Relaxed crystal structures

MnAl2O4 (Fd-3m), relaxed in HSE06:
{"group": "Fd-3m", "origin": 2, "cell": {"a": 8.192}, "sites": [["Mn", "8a", 0.125, 0.125, 0.125], ["Al", "16d", 0.5, 0.5, 0.5], ["O", "32e", 0.2664, 0.2664, 0.2664]]}
